Relaxed structures: I4/mcm CuAl2(110) on F-43m AlAs(110)

7 cells of CuAl2(110) on 6 of AlAs(110), with [1-13] along [1-10]; the film is strained by +0.0% and −4.1% in the plane and +1.6% along its normal. The learned potential PET-MAD placed the film on the substrate, for up to three pairs of terminations. DFT then relaxed up to 6 Å on each side of the interface, with the rest of the substrate held and the rest of the film rigid, and the same atoms of each slab alone.

The strained slab of I4/mcm CuAl2(110) alone (84 Al and 42 Cu atoms), relaxed in r2SCAN+rVV10:
126
Lattice="-8.0146 0 0 -4.0073 -17.0016 0 0 0 25.6" pbc="T T F"
Al -6.315 -14.885 7.049
Al -10.323 -12.456 7.049
Al -6.315 -10.027 7.049
Al -2.308 -7.598 7.049
Al -6.315 -5.17 7.049
Al -2.308 -2.741 7.049
Al -6.315 -0.312 7.049
Cu -10.323 -14.885 7.615
Cu -6.315 -12.456 7.615
Cu -10.323 -10.027 7.615
Cu -6.316 -7.598 7.615
Cu -2.308 -5.17 7.615
Cu -6.316 -2.741 7.615
Cu -2.308 -0.312 7.615
Cu -4.312 -16.099 7.671
Cu -8.319 -13.67 7.671
Cu -4.312 -11.242 7.671
Cu -8.319 -8.813 7.671
Cu -4.312 -6.384 7.671
Cu -8.319 -3.955 7.671
Cu -4.312 -1.526 7.671
Al -8.319 -16.099 8.413
Al -4.312 -13.67 8.413
Al -8.319 -11.242 8.413
Al -4.312 -8.813 8.413
Al -8.319 -6.384 8.413
Al -4.312 -3.955 8.413
Al -8.319 -1.526 8.413
Al -10.937 -16.121 9.781
Al -5.701 -16.077 9.781
Al -6.93 -13.692 9.781
Al -9.708 -13.648 9.781
Al -2.922 -11.263 9.781
Al -5.7 -11.219 9.781
Al -9.708 -8.79 9.781
Al -6.93 -8.835 9.781
Al -5.701 -6.362 9.781
Al -2.922 -6.406 9.781
Al -6.93 -3.977 9.781
Al -1.693 -3.933 9.781
Al -5.7 -1.504 9.781
Al -2.922 -1.548 9.781
Al -8.319 -16.099 11.122
Al -4.312 -13.67 11.123
Al -8.319 -11.241 11.123
Al -4.312 -8.812 11.122
Al -8.319 -6.384 11.123
Al -4.312 -3.955 11.122
Al -8.319 -1.526 11.123
Cu -4.311 -16.099 11.925
Cu -8.319 -13.67 11.925
Cu -4.311 -11.241 11.925
Cu -8.319 -8.813 11.925
Cu -4.311 -6.384 11.925
Cu -8.319 -3.955 11.925
Cu -4.311 -1.526 11.925
Cu -10.323 -14.884 11.964
Cu -6.315 -12.456 11.964
Cu -10.323 -10.027 11.964
Cu -6.315 -7.598 11.964
Cu -2.308 -5.169 11.964
Cu -6.315 -2.74 11.964
Cu -2.308 -0.312 11.964
Al -6.315 -14.885 12.777
Al -10.322 -12.456 12.777
Al -6.315 -10.027 12.777
Al -2.308 -7.599 12.777
Al -6.315 -5.17 12.777
Al -2.308 -2.741 12.777
Al -6.315 -0.312 12.777
Al -8.929 -14.916 14.099
Al -3.705 -14.849 14.098
Al -4.922 -12.487 14.099
Al -7.713 -12.42 14.098
Al -8.929 -10.058 14.099
Al -3.705 -9.991 14.098
Al -7.713 -7.562 14.098
Al -4.922 -7.63 14.099
Al -8.929 -5.201 14.099
Al -3.705 -5.134 14.098
Al -4.922 -2.772 14.099
Al -7.713 -2.705 14.098
Al -3.705 -0.276 14.098
Al -0.914 -0.343 14.099
Al -6.32 -14.884 15.49
Al -10.327 -12.455 15.49
Al -6.32 -10.026 15.49
Al -2.312 -7.597 15.49
Al -6.32 -5.169 15.49
Al -2.313 -2.74 15.49
Al -6.32 -0.311 15.49
Cu -4.314 -16.098 16.232
Cu -10.325 -14.883 16.209
Cu -8.322 -13.669 16.232
Cu -6.317 -12.454 16.209
Cu -4.314 -11.24 16.232
Cu -10.325 -10.025 16.209
Cu -8.322 -8.811 16.232
Cu -6.317 -7.596 16.209
Cu -4.314 -6.382 16.232
Cu -2.31 -5.167 16.209
Cu -8.322 -3.954 16.232
Cu -6.317 -2.739 16.209
Cu -4.314 -1.525 16.232
Cu -2.31 -0.31 16.209
Al -8.323 -16.099 17.196
Al -4.316 -13.67 17.196
Al -8.323 -11.241 17.196
Al -4.316 -8.812 17.196
Al -8.323 -6.383 17.196
Al -4.316 -3.955 17.196
Al -8.323 -1.526 17.196
Al -10.959 -16.108 18.396
Al -5.684 -16.091 18.396
Al -9.692 -13.662 18.396
Al -6.952 -13.68 18.396
Al -2.944 -11.251 18.396
Al -5.684 -11.233 18.396
Al -9.692 -8.805 18.396
Al -6.952 -8.822 18.396
Al -5.684 -6.376 18.396
Al -2.944 -6.393 18.396
Al -6.952 -3.964 18.396
Al -1.677 -3.947 18.396
Al -5.684 -1.518 18.396
Al -2.944 -1.536 18.396

The interface (138 Al, 54 As and 42 Cu atoms), relaxed in r2SCAN+rVV10:
234
Lattice="-8.0146 0 0 -4.0073 -17.0016 0 0 0 43.2" pbc="T T F"
As -10.022 -12.921 6.858
As -6.015 -12.921 6.858
As -6.015 -7.254 6.858
As -2.008 -7.254 6.858
As -6.015 -1.587 6.858
As -2.008 -1.587 6.858
Al -8.018 -11.763 7.537
Al -4.011 -11.763 7.537
Al -8.018 -6.096 7.537
Al -4.011 -6.096 7.537
Al -8.018 -0.429 7.537
Al -4.011 -0.429 7.537
Al -10.018 -14.153 8.98
Al -6.01 -14.153 8.98
Al -6.01 -8.486 8.98
Al -2.003 -8.486 8.98
Al -6.01 -2.819 8.98
Al -2.003 -2.819 8.98
As -8.015 -15.576 9.093
As -4.008 -15.576 9.093
As -8.015 -9.909 9.093
As -4.008 -9.909 9.093
As -8.015 -4.242 9.093
As -4.008 -4.242 9.093
As -10.017 -12.779 11.057
As -6.01 -12.779 11.057
Al -8.013 -11.349 11.096
Al -4.006 -11.349 11.096
As -6.01 -7.112 11.057
As -2.003 -7.112 11.057
Al -8.013 -5.682 11.096
Al -4.006 -5.682 11.096
As -6.01 -1.445 11.057
As -2.003 -1.445 11.057
Al -8.013 -0.015 11.096
Al -4.006 -0.015 11.096
As -8.015 -15.585 13.079
As -4.007 -15.585 13.079
Al -10.018 -14.168 13.079
Al -6.011 -14.168 13.079
As -8.015 -9.918 13.079
As -4.007 -9.918 13.079
Al -6.011 -8.501 13.079
Al -2.004 -8.501 13.079
As -8.015 -4.25 13.079
As -4.007 -4.25 13.079
Al -6.011 -2.834 13.079
Al -2.004 -2.834 13.079
As -10.018 -12.751 15.083
As -6.011 -12.751 15.083
Al -8.015 -11.334 15.083
Al -4.007 -11.334 15.083
As -6.011 -7.084 15.083
As -2.004 -7.084 15.083
Al -8.015 -5.667 15.083
Al -4.007 -5.667 15.083
As -6.011 -1.417 15.083
As -2.004 -1.417 15.083
Al -4.007 0 15.083
Al 0 0 15.083
As -8.015 -15.585 17.087
As -4.007 -15.585 17.087
Al -10.018 -14.168 17.087
Al -6.011 -14.168 17.087
As -8.015 -9.918 17.087
As -4.007 -9.918 17.087
Al -6.011 -8.501 17.087
Al -2.004 -8.501 17.087
As -8.015 -4.25 17.087
As -4.007 -4.25 17.087
Al -6.011 -2.834 17.087
Al -2.004 -2.834 17.087
As -6.025 -7.038 19.013
As -6.013 -1.388 19.044
Al -8.018 -16.975 19.121
Al -4.006 -16.991 19.11
As -10.024 -12.781 19.11
As -6.01 -12.763 19.094
Al -8.03 -11.339 19.101
Al -3.999 -11.349 19.1
As -2.002 -7.077 19.064
Al -8.034 -5.662 19.071
Al -4 -5.684 19.068
As -2.005 -1.399 19.09
Al -5.998 -8.513 20.923
Al -5.987 -2.923 20.921
Al -2.035 -2.895 21.023
Al -10.031 -14.164 21.149
Al -5.983 -14.238 21.061
As -4.011 -9.867 21.061
As -8.032 -9.849 21.066
Al -2.039 -8.451 21.075
As -8.021 -4.272 21.088
As -4.012 -4.3 21.067
As -3.981 -15.657 21.201
As -8.023 -15.583 21.163
As -5.946 -12.675 22.917
As -5.89 -7.124 22.897
As -5.834 -1.586 22.933
As -10.113 -12.476 22.961
As -2.192 -6.916 23.032
Al -7.968 -5.786 23.013
Al -7.964 -11.247 23.074
As -2.132 -1.528 23.071
Al -7.938 -0.271 23.073
Al -4.1 -11.033 23.228
Al -8.04 -16.864 23.3
Al -4.169 -5.33 23.338
Al -5.339 -3.249 24.916
Al -2.59 -3.148 25.036
Al -5.449 -8.065 25.156
Al -2.497 -8.108 25.174
Al -9.285 -15.407 25.273
Al -6.639 -15.393 25.328
Al -10.477 -13.115 25.296
Al -5.459 -12.933 25.305
Al -9.249 -10.337 25.318
Al -6.613 -5.567 25.297
Al -1.294 -5.373 25.319
Al -6.589 -0.767 25.348
Al -6.635 -10.548 25.354
Al -1.256 -0.571 25.376
Al -3.961 -10.464 26.053
Al -4.002 -5.623 26.326
Al -3.938 -15.291 26.402
Al -7.915 -3.121 26.392
Al -7.962 -12.903 26.517
Al -7.958 -8.024 26.468
Al -3.959 -0.688 26.48
Cu -3.975 -3.135 27.13
Cu -3.952 -8.049 27.19
Cu -3.962 -12.874 27.282
Cu -9.993 -11.645 27.301
Cu -1.961 -6.777 27.31
Cu -1.95 -1.966 27.34
Cu -5.962 -14.111 27.444
Cu -5.935 -9.263 27.37
Cu -7.969 -5.546 27.433
Cu -5.936 -4.367 27.387
Cu -9.99 -16.514 27.457
Cu -7.979 -15.324 27.453
Cu -7.981 -10.428 27.478
Cu -7.955 -0.753 27.473
Al -5.947 -11.662 28.129
Al -10.007 -9.219 28.149
Al -5.942 -6.821 28.137
Al -5.954 -16.527 28.177
Al -9.991 -14.077 28.176
Al -2.006 -4.355 28.151
Al -5.927 -1.962 28.169
Al -4.563 -14.133 29.521
Al -7.362 -14.04 29.54
Al -8.582 -11.692 29.523
Al -3.343 -11.62 29.493
Al -4.566 -9.252 29.505
Al -7.354 -9.17 29.532
Al -8.584 -6.833 29.505
Al -3.342 -6.767 29.461
Al -4.573 -4.397 29.504
Al -7.336 -4.335 29.535
Al -0.569 -2.008 29.537
Al -3.332 -1.946 29.474
Al -8.558 -16.587 29.551
Al -11.359 -16.486 29.567
Al -5.96 -16.513 30.865
Al -9.967 -14.084 30.865
Al -5.96 -11.656 30.865
Al -9.967 -9.227 30.865
Al -5.96 -6.798 30.865
Al -1.952 -4.369 30.865
Al -5.96 -1.94 30.865
Cu -9.967 -16.512 31.661
Cu -7.963 -15.297 31.685
Cu -5.96 -14.083 31.661
Cu -3.955 -12.868 31.685
Cu -9.967 -11.654 31.661
Cu -7.963 -10.44 31.685
Cu -5.96 -9.225 31.661
Cu -3.955 -8.011 31.685
Cu -1.952 -6.796 31.661
Cu -7.963 -5.582 31.685
Cu -5.96 -4.368 31.661
Cu -3.955 -3.153 31.685
Cu -1.952 -1.939 31.661
Cu -7.963 -0.725 31.685
Al -3.957 -15.298 32.466
Al -7.964 -12.869 32.466
Al -3.957 -10.44 32.466
Al -7.964 -8.011 32.466
Al -3.957 -5.582 32.466
Al -7.964 -3.154 32.466
Al -3.957 -0.725 32.466
Al -9.353 -15.282 33.799
Al -6.572 -15.317 33.799
Al -10.58 -12.888 33.799
Al -5.346 -12.853 33.799
Al -6.572 -10.459 33.799
Al -9.353 -10.424 33.799
Al -5.346 -7.995 33.799
Al -2.565 -8.031 33.799
Al -6.572 -5.602 33.799
Al -1.338 -5.567 33.799
Al -2.565 -3.173 33.799
Al -5.346 -3.138 33.799
Al -6.572 -0.744 33.799
Al -1.338 -0.709 33.799
Al -3.957 -15.301 35.17
Al -7.965 -12.873 35.17
Al -3.958 -10.444 35.17
Al -7.965 -8.015 35.17
Al -3.958 -5.586 35.17
Al -7.965 -3.157 35.17
Al -3.957 -0.729 35.17
Cu -7.963 -15.3 35.897
Cu -3.956 -12.871 35.897
Cu -7.963 -10.443 35.897
Cu -3.956 -8.014 35.897
Cu -7.963 -5.585 35.897
Cu -3.956 -3.156 35.897
Cu -7.963 -0.728 35.897
Cu -9.967 -16.514 35.965
Cu -5.959 -14.085 35.965
Cu -9.967 -11.656 35.965
Cu -5.959 -9.228 35.965
Cu -1.952 -6.799 35.965
Cu -5.959 -4.37 35.965
Cu -1.952 -1.941 35.965
Al -5.959 -16.513 36.438
Al -9.966 -14.084 36.438
Al -5.959 -11.655 36.438
Al -9.966 -9.226 36.438
Al -5.959 -6.798 36.438
Al -1.952 -4.369 36.438
Al -5.959 -1.94 36.438

The strained slab of I4/mcm CuAl2(110) alone (84 Al and 42 Cu atoms), relaxed in r2SCAN+rVV10:
126
Lattice="-8.0146 0 0 -4.0073 -17.0016 0 0 0 25.6" pbc="T T F"
Al -9.338 -15.283 7.156
Al -6.607 -15.336 7.156
Al -10.615 -12.907 7.156
Al -5.331 -12.854 7.156
Al -6.607 -10.478 7.156
Al -9.338 -10.426 7.156
Al -5.331 -7.997 7.156
Al -2.6 -8.05 7.156
Al -6.607 -5.621 7.156
Al -1.324 -5.568 7.156
Al -2.6 -3.192 7.156
Al -5.331 -3.139 7.156
Al -6.607 -0.763 7.156
Al -1.324 -0.711 7.156
Al -3.965 -15.31 8.318
Al -7.973 -12.881 8.318
Al -3.965 -10.452 8.318
Al -7.973 -8.023 8.318
Al -3.965 -5.595 8.318
Al -7.973 -3.166 8.318
Al -3.965 -0.737 8.318
Cu -7.973 -15.309 9.339
Cu -3.965 -12.881 9.339
Cu -7.973 -10.452 9.339
Cu -3.965 -8.023 9.339
Cu -7.973 -5.594 9.339
Cu -3.965 -3.166 9.339
Cu -7.973 -0.737 9.339
Cu -9.976 -16.524 9.353
Cu -5.969 -14.095 9.353
Cu -9.976 -11.667 9.353
Cu -5.969 -9.238 9.353
Cu -1.962 -6.809 9.353
Cu -5.969 -4.38 9.353
Cu -1.962 -1.951 9.353
Al -5.969 -16.524 10.064
Al -9.976 -14.095 10.064
Al -5.969 -11.666 10.064
Al -9.976 -9.238 10.064
Al -5.969 -6.809 10.064
Al -1.962 -4.38 10.064
Al -5.969 -1.951 10.064
Al -8.578 -16.564 11.48
Al -11.373 -16.484 11.48
Al -7.366 -14.055 11.48
Al -4.571 -14.135 11.48
Al -8.578 -11.706 11.48
Al -3.358 -11.627 11.48
Al -4.571 -9.277 11.48
Al -7.366 -9.198 11.48
Al -8.578 -6.848 11.48
Al -3.358 -6.769 11.48
Al -4.571 -4.42 11.48
Al -7.366 -4.34 11.48
Al -0.564 -1.991 11.48
Al -3.358 -1.911 11.48
Al -5.968 -16.525 12.823
Al -9.975 -14.096 12.823
Al -5.968 -11.667 12.823
Al -9.975 -9.239 12.823
Al -5.968 -6.81 12.823
Al -1.961 -4.381 12.823
Al -5.968 -1.952 12.823
Cu -9.975 -16.523 13.619
Cu -7.971 -15.309 13.643
Cu -5.968 -14.095 13.619
Cu -3.964 -12.88 13.643
Cu -9.975 -11.666 13.619
Cu -7.971 -10.451 13.643
Cu -5.968 -9.237 13.619
Cu -3.964 -8.023 13.643
Cu -1.96 -6.808 13.619
Cu -7.971 -5.594 13.643
Cu -5.968 -4.379 13.619
Cu -3.964 -3.165 13.643
Cu -1.96 -1.951 13.619
Cu -7.971 -0.736 13.643
Al -3.965 -15.309 14.423
Al -7.972 -12.88 14.423
Al -3.965 -10.452 14.423
Al -7.972 -8.023 14.423
Al -3.965 -5.594 14.423
Al -7.972 -3.165 14.423
Al -3.965 -0.737 14.423
Al -9.361 -15.293 15.757
Al -6.58 -15.329 15.757
Al -10.588 -12.9 15.757
Al -5.354 -12.865 15.757
Al -6.58 -10.471 15.757
Al -9.361 -10.436 15.757
Al -5.354 -8.007 15.757
Al -2.573 -8.042 15.757
Al -6.581 -5.614 15.757
Al -1.346 -5.578 15.757
Al -2.573 -3.185 15.757
Al -5.354 -3.149 15.757
Al -6.58 -0.756 15.757
Al -1.346 -0.721 15.757
Al -3.966 -15.313 17.128
Al -7.973 -12.884 17.128
Al -3.966 -10.456 17.128
Al -7.973 -8.027 17.128
Al -3.966 -5.598 17.128
Al -7.973 -3.169 17.128
Al -3.966 -0.74 17.128
Cu -9.975 -16.526 17.922
Cu -7.971 -15.312 17.855
Cu -5.968 -14.097 17.922
Cu -3.964 -12.883 17.855
Cu -9.975 -11.668 17.922
Cu -7.971 -10.454 17.855
Cu -5.968 -9.239 17.922
Cu -3.964 -8.026 17.855
Cu -1.96 -6.811 17.922
Cu -7.971 -5.597 17.855
Cu -5.968 -4.382 17.922
Cu -3.964 -3.168 17.855
Cu -1.96 -1.953 17.922
Cu -7.971 -0.739 17.855
Al -5.967 -16.524 18.395
Al -9.974 -14.096 18.395
Al -5.967 -11.667 18.395
Al -9.974 -9.238 18.395
Al -5.967 -6.809 18.395
Al -1.96 -4.38 18.395
Al -5.967 -1.952 18.395
